Relaxed structures from a DFT study of Mo2N (I41/amd)

They can include metastable forms and reference structures, such as a clean host or a free molecule. Learned potentials proposed many of the starting structures, and made any amorphous part.

A crystal (Mo2N), relaxed in rev-vdW-DF2:
{"group": "I4_1/amd", "origin": 2, "cell": {"a": 4.244, "c": 7.987}, "sites": [["Mo", "8e", 0, 0.25, 0.1132], ["N", "4b", 0, 0.25, 0.375]]}
